Relaxed structures: P-42m AgIn5Se8(001) on Ima2 Sr2In2O5(100)

2 cells of AgIn5Se8(001) on 2 of Sr2In2O5(100), with [100] along [010]; the film is strained by +4.3% and +0.2% in the plane and −2.5% along its normal. The learned potential PET-MAD placed the film on the substrate, for up to three pairs of terminations. DFT then relaxed up to 6 Å on each side of the interface, with the rest of the substrate held and the rest of the film rigid, and the same atoms of each slab alone.

The interface (4 Ag, 44 In, 60 O, 32 Se and 24 Sr atoms), relaxed in r2SCAN+rVV10:
164
Lattice="0 6.0588 0 -11.6388 0 0 0 0 60.48" pbc="T T F"
O -8.737 3.75 7.305
O -2.918 3.75 7.305
In -8.796 5.621 7.64
In -2.977 5.621 7.64
O -8.995 0.558 9.324
O -3.175 0.558 9.324
O -6.152 2.569 9.516
O -0.333 2.569 9.516
Sr -8.594 2.961 9.699
Sr -2.775 2.961 9.699
Sr -11.636 0.275 9.996
Sr -5.816 0.275 9.996
O -10.197 4.578 11.326
O -4.378 4.578 11.326
O -7.301 4.659 11.338
O -1.481 4.659 11.338
In -5.864 3.071 11.527
In -0.044 3.071 11.527
In -8.776 0.038 11.671
In -2.956 0.038 11.671
O -10.242 1.531 11.875
O -4.423 1.531 11.875
O -7.311 1.492 11.956
O -1.492 1.492 11.956
Sr -8.704 3.174 13.292
Sr -2.884 3.174 13.292
Sr -11.613 5.915 13.292
Sr -5.794 5.915 13.292
O -6.117 3.508 13.786
O -0.298 3.508 13.786
O -9.027 5.58 13.786
O -3.208 5.58 13.786
In -8.54 0.377 15.557
In -2.721 0.377 15.557
O -6.45 0.711 15.557
O -0.631 0.711 15.557
O -9.36 2.318 15.557
O -3.541 2.318 15.557
In -11.45 2.652 15.557
In -5.63 2.652 15.557
O -6.117 3.508 17.329
O -0.298 3.508 17.329
O -9.027 5.58 17.329
O -3.208 5.58 17.329
Sr -8.704 3.174 17.823
Sr -2.884 3.174 17.823
Sr -11.613 5.915 17.823
Sr -5.794 5.915 17.823
O -7.301 1.479 19.253
O -1.481 1.479 19.253
O -10.21 1.55 19.253
O -4.391 1.55 19.253
In -8.778 0 19.521
In -2.959 0 19.521
In -5.869 3.029 19.521
In -0.049 3.029 19.521
O -10.21 4.509 19.788
O -4.391 4.509 19.788
O -7.301 4.579 19.788
O -1.481 4.579 19.788
Sr -11.613 0.144 21.218
Sr -5.794 0.144 21.218
Sr -8.704 2.885 21.218
Sr -2.884 2.885 21.218
O -9.027 0.479 21.712
O -3.208 0.479 21.712
O -6.117 2.551 21.712
O -0.298 2.551 21.712
In -11.45 3.407 23.484
In -5.63 3.407 23.484
O -9.36 3.741 23.484
O -3.541 3.741 23.484
O -6.45 5.347 23.484
O -0.631 5.347 23.484
In -8.54 5.682 23.484
In -2.721 5.682 23.484
O -9.027 0.479 25.255
O -3.208 0.479 25.255
O -6.117 2.551 25.255
O -0.298 2.551 25.255
Sr -11.621 0.148 25.73
Sr -5.769 0.184 25.706
Sr -8.658 2.882 25.766
Sr -2.903 2.887 25.8
O -7.197 4.67 27.02
O -1.477 4.598 27.124
O -10.159 4.457 27.162
In -0.027 3.001 27.407
In -8.776 6.016 27.354
O -4.359 4.461 27.495
In -2.969 6.046 27.46
O -1.539 1.498 27.629
In -5.926 3.018 27.555
O -10.273 1.41 27.677
O -7.37 1.488 27.666
O -4.462 1.459 27.842
Sr -6.048 5.867 29.04
Sr -0.006 5.821 29.08
Sr -2.551 3.117 29.262
Sr -9.085 3.025 29.353
O -0.094 3.424 29.495
O -6.59 3.555 29.585
O -8.798 5.606 29.631
O -2.499 5.594 29.751
Ag -5.283 2.736 30.86
In -8.699 0.122 31.526
In -2.671 0.188 31.601
O -9.423 2.004 31.708
O -3.504 2.051 31.768
Se -0.718 1.567 32.806
Se -10.351 4.593 32.779
Se -6.695 1.342 32.887
Se -4.32 4.699 32.911
In -8.862 2.643 33.6
In -2.887 2.694 33.71
In -11.46 6.006 34.601
In -5.636 5.966 34.725
Se -7.19 4.232 35.758
Se -1.313 4.284 35.766
Se -9.976 1.655 35.866
Se -4.138 1.687 35.887
In -8.482 5.98 37.163
In -2.663 5.98 37.163
Se -6.9 1.562 38.436
Se -1.081 1.562 38.436
Se -10.07 4.343 38.438
Se -4.251 4.343 38.438
In -8.482 2.952 40.083
In -2.662 2.952 40.083
In -11.394 5.982 40.083
In -5.574 5.982 40.083
Se -9.803 1.308 41.562
Se -3.983 1.308 41.562
Se -7.176 4.607 41.562
Se -1.357 4.607 41.562
Ag -11.398 2.958 42.884
Ag -5.579 2.958 42.884
Se -7.165 1.302 44.211
Se -1.345 1.302 44.211
Se -9.794 4.603 44.204
Se -3.975 4.603 44.204
In -8.479 2.956 45.686
In -2.66 2.956 45.686
In -11.387 5.982 45.686
In -5.568 5.982 45.686
Se -10.064 1.563 47.333
Se -4.244 1.563 47.333
Se -6.892 4.343 47.334
Se -1.073 4.343 47.334
In -8.482 5.98 48.602
In -2.663 5.98 48.602
Se -6.873 1.518 49.875
Se -1.094 1.569 49.904
Se -10.044 4.33 49.907
Se -4.273 4.386 49.878
In -2.783 2.921 51.526
In -8.351 2.978 51.531
In -11.388 5.982 51.514
In -5.574 5.981 51.605
Se -9.666 1.205 53.004
Se -1.472 4.693 52.999
Se -4.133 1.44 53.061
Se -7.009 4.462 53.069
Ag -11.385 2.953 53.188

The strained slab of P-42m AgIn5Se8(001) alone (4 Ag, 20 In and 32 Se atoms), relaxed in r2SCAN+rVV10:
56
Lattice="0 6.0588 0 -11.6388 0 0 0 0 34.56" pbc="T T F"
Ag -5.588 2.899 6.975
Se -1.204 1.386 7.099
Se -9.966 4.407 7.095
Se -7.307 1.151 7.159
Se -3.864 4.64 7.164
In -8.623 2.923 8.633
In -2.553 2.868 8.636
In -11.403 5.927 8.557
In -5.585 5.929 8.649
Se -10.103 1.462 10.288
Se -4.24 1.516 10.26
Se -6.93 4.277 10.255
Se -1.064 4.331 10.286
In -8.493 5.926 11.56
In -2.673 5.926 11.56
Se -6.911 1.508 12.833
Se -1.092 1.508 12.833
Se -10.081 4.288 12.835
Se -4.261 4.288 12.835
In -8.492 2.898 14.48
In -2.673 2.898 14.48
In -11.405 5.928 14.48
In -5.585 5.928 14.48
Se -9.813 1.253 15.959
Se -3.994 1.253 15.959
Se -7.187 4.553 15.959
Se -1.367 4.553 15.959
Ag -11.409 2.903 17.281
Ag -5.589 2.903 17.281
Se -7.175 1.248 18.608
Se -1.356 1.248 18.608
Se -9.805 4.548 18.601
Se -3.985 4.548 18.601
In -8.49 2.902 20.083
In -2.67 2.902 20.083
In -11.398 5.928 20.083
In -5.578 5.928 20.083
Se -10.074 1.509 21.73
Se -4.255 1.509 21.73
Se -6.903 4.289 21.731
Se -1.083 4.289 21.731
In -8.493 5.926 22.999
In -2.673 5.926 22.999
Se -6.883 1.464 24.272
Se -1.104 1.515 24.3
Se -10.055 4.276 24.304
Se -4.284 4.331 24.275
In -8.362 2.924 25.928
In -2.793 2.867 25.923
In -11.398 5.928 25.911
In -5.585 5.927 26.002
Se -9.677 1.151 27.401
Se -1.482 4.639 27.396
Se -4.144 1.386 27.458
Se -7.019 4.408 27.466
Ag -11.396 2.898 27.585
